Relaxed structures from a DFT study of atomic Ti adsorbed on Si/Ti-terminated C54-TiSi2(131) (axes a < b < c)

They can include metastable forms and reference structures, such as a clean host or a free molecule. Learned potentials proposed many of the starting structures, and made any amorphous part.

A slab (Si48Ti25), relaxed in rev-vdW-DF2 with the first 36 atoms held:
73
Lattice="11.2998 0 0 -0.3276 9.7828 0 0 0 22.5" pbc="T T F"
Ti 2.534 0.134 6.02
Si -0.004 1.211 6
Si 8.731 2.317 6.04
Ti 6.192 3.394 6.02
Si 3.653 4.472 6
Si 1.088 5.578 6.04
Ti 9.849 6.655 6.02
Si 7.311 7.733 6
Si 4.746 8.839 6.04
Si 6.667 0.95 6.576
Si 4.103 2.057 6.615
Ti 1.564 3.134 6.596
Si 10.325 4.211 6.576
Si 7.76 5.317 6.615
Ti 5.221 6.395 6.596
Si 2.682 7.472 6.576
Si 0.117 8.578 6.615
Ti 8.879 9.656 6.596
Si 4.083 0.167 8.302
Si 1.518 1.274 8.342
Ti 10.279 2.351 8.322
Si 7.74 3.428 8.302
Si 5.175 4.535 8.342
Ti 2.636 5.612 8.322
Si 0.098 6.689 8.302
Si 8.832 7.796 8.342
Ti 6.294 8.873 8.322
Si 8.189 1.013 8.918
Ti 5.651 2.09 8.898
Si 3.112 3.168 8.878
Si 0.547 4.274 8.918
Ti 9.308 5.351 8.898
Si 6.769 6.428 8.878
Si 4.204 7.535 8.918
Ti 1.666 8.612 8.898
Si 10.427 9.69 8.878
Si 0.514 2.407 10.635
Ti 6.746 4.528 10.598
Si 4.168 5.664 10.57
Si 7.812 8.89 10.628
Si 5.581 0.261 10.688
Ti 3.034 1.351 10.695
Si 9.271 3.497 10.679
Si 1.598 6.788 10.683
Ti 10.347 7.843 10.678
Si 0.934 0.009 11.243
Ti 9.722 1.024 11.2
Si 7.225 2.098 11.208
Si 10.888 5.391 11.172
Si 3.206 8.7 11.18
Si 4.626 3.269 11.268
Ti 2.101 4.324 11.275
Si 8.244 6.509 11.3
Ti 5.716 7.595 11.311
Si 5.704 5.484 12.656
Ti 7.1 0.214 12.92
Ti 10.785 3.537 12.912
Si 8.34 4.501 12.899
Ti 3.155 6.793 12.857
Si 0.66 7.838 12.918
Si 4.619 1.367 12.963
Si 2.02 2.515 13.015
Si 9.282 8.987 12.98
Ti 2.467 0.049 13.439
Ti 9.879 6.484 13.426
Si 11.237 1.047 13.452
Si 8.744 2.051 13.524
Ti 6.244 3.213 13.485
Si 1.038 5.437 13.484
Si 7.465 7.508 13.597
Si 4.516 8.827 13.575
Si 3.753 4.4 13.737
Ti 5.283 6.756 14.604

A slab (Si48Ti25), relaxed in rev-vdW-DF2 with the first 36 atoms held:
73
Lattice="11.2998 0 0 -0.3276 9.7828 0 0 0 22.5" pbc="T T F"
Ti 2.534 0.134 6.02
Si -0.004 1.211 6
Si 8.731 2.317 6.04
Ti 6.192 3.394 6.02
Si 3.653 4.472 6
Si 1.088 5.578 6.04
Ti 9.849 6.655 6.02
Si 7.311 7.733 6
Si 4.746 8.839 6.04
Si 6.667 0.95 6.576
Si 4.103 2.057 6.615
Ti 1.564 3.134 6.596
Si 10.325 4.211 6.576
Si 7.76 5.317 6.615
Ti 5.221 6.395 6.596
Si 2.682 7.472 6.576
Si 0.117 8.578 6.615
Ti 8.879 9.656 6.596
Si 4.083 0.167 8.302
Si 1.518 1.274 8.342
Ti 10.279 2.351 8.322
Si 7.74 3.428 8.302
Si 5.175 4.535 8.342
Ti 2.636 5.612 8.322
Si 0.098 6.689 8.302
Si 8.832 7.796 8.342
Ti 6.294 8.873 8.322
Si 8.189 1.013 8.918
Ti 5.651 2.09 8.898
Si 3.112 3.168 8.878
Si 0.547 4.274 8.918
Ti 9.308 5.351 8.898
Si 6.769 6.428 8.878
Si 4.204 7.535 8.918
Ti 1.666 8.612 8.898
Si 10.427 9.69 8.878
Ti 3.088 1.267 10.599
Si 0.509 2.403 10.57
Si 4.153 5.629 10.627
Si 7.828 8.929 10.635
Si 5.614 0.236 10.679
Si 9.24 3.527 10.683
Ti 6.688 4.582 10.679
Si 1.595 6.782 10.688
Ti 10.348 7.873 10.696
Si 7.23 2.13 11.171
Si 10.847 5.439 11.181
Si 8.248 6.532 11.244
Ti 5.736 7.545 11.2
Si 3.24 8.619 11.208
Si 0.969 0.007 11.268
Ti 9.743 1.062 11.276
Si 4.585 3.248 11.302
Ti 2.058 4.333 11.312
Si 2.045 2.222 12.656
Ti 7.127 0.275 12.912
Si 4.683 1.239 12.901
Ti 10.795 3.532 12.857
Si 8.302 4.577 12.916
Ti 3.113 6.735 12.919
Si 5.622 5.726 12.982
Si 0.634 7.887 12.961
Si 9.339 9.038 13.018
Ti 6.221 3.222 13.426
Ti 9.781 6.57 13.44
Si 7.25 7.568 13.45
Si 8.68 2.174 13.484
Si 4.76 8.571 13.527
Ti 2.259 9.734 13.485
Si 3.806 4.247 13.6
Si 0.857 5.565 13.578
Si 0.093 1.141 13.743
Ti 1.627 3.492 14.606

A slab (Si48Ti25), relaxed in rev-vdW-DF2 with the first 36 atoms held:
73
Lattice="11.2998 0 0 -0.3276 9.7828 0 0 0 22.5" pbc="T T F"
Ti 2.534 0.134 6.02
Si -0.004 1.211 6
Si 8.731 2.317 6.04
Ti 6.192 3.394 6.02
Si 3.653 4.472 6
Si 1.088 5.578 6.04
Ti 9.849 6.655 6.02
Si 7.311 7.733 6
Si 4.746 8.839 6.04
Si 6.667 0.95 6.576
Si 4.103 2.057 6.615
Ti 1.564 3.134 6.596
Si 10.325 4.211 6.576
Si 7.76 5.317 6.615
Ti 5.221 6.395 6.596
Si 2.682 7.472 6.576
Si 0.117 8.578 6.615
Ti 8.879 9.656 6.596
Si 4.083 0.167 8.302
Si 1.518 1.274 8.342
Ti 10.279 2.351 8.322
Si 7.74 3.428 8.302
Si 5.175 4.535 8.342
Ti 2.636 5.612 8.322
Si 0.098 6.689 8.302
Si 8.832 7.796 8.342
Ti 6.294 8.873 8.322
Si 8.189 1.013 8.918
Ti 5.651 2.09 8.898
Si 3.112 3.168 8.878
Si 0.547 4.274 8.918
Ti 9.308 5.351 8.898
Si 6.769 6.428 8.878
Si 4.204 7.535 8.918
Ti 1.666 8.612 8.898
Si 10.427 9.69 8.878
Si 0.509 2.393 10.628
Si 4.167 5.638 10.626
Si 1.645 6.734 10.609
Si 7.815 8.92 10.618
Si 5.584 0.258 10.688
Ti 3.046 1.32 10.67
Si 9.247 3.524 10.694
Ti 6.701 4.586 10.679
Ti 10.346 7.859 10.657
Ti 9.727 1.048 11.232
Si 7.221 2.141 11.183
Si 10.881 5.419 11.214
Ti 5.732 7.566 11.222
Si 3.23 8.648 11.175
Si 0.942 0.01 11.262
Si 4.601 3.255 11.284
Ti 2.069 4.297 11.269
Si 8.257 6.528 11.284
Si 0.727 7.738 12.712
Ti 7.12 0.268 12.892
Si 4.66 1.272 12.9
Ti 10.791 3.516 12.91
Si 8.333 4.554 12.932
Ti 3.136 6.776 12.9
Si 1.99 2.426 12.989
Si 5.634 5.728 12.972
Si 9.306 9.03 13.06
Si 8.695 2.12 13.496
Ti 6.196 3.258 13.456
Si 3.642 4.283 13.485
Ti 9.86 6.584 13.475
Si 7.279 7.582 13.487
Si 4.734 8.626 13.53
Ti 2.174 9.715 13.481
Si -0.001 1.073 13.704
Si 1.048 5.423 13.653
Ti -0.03 8.552 14.854
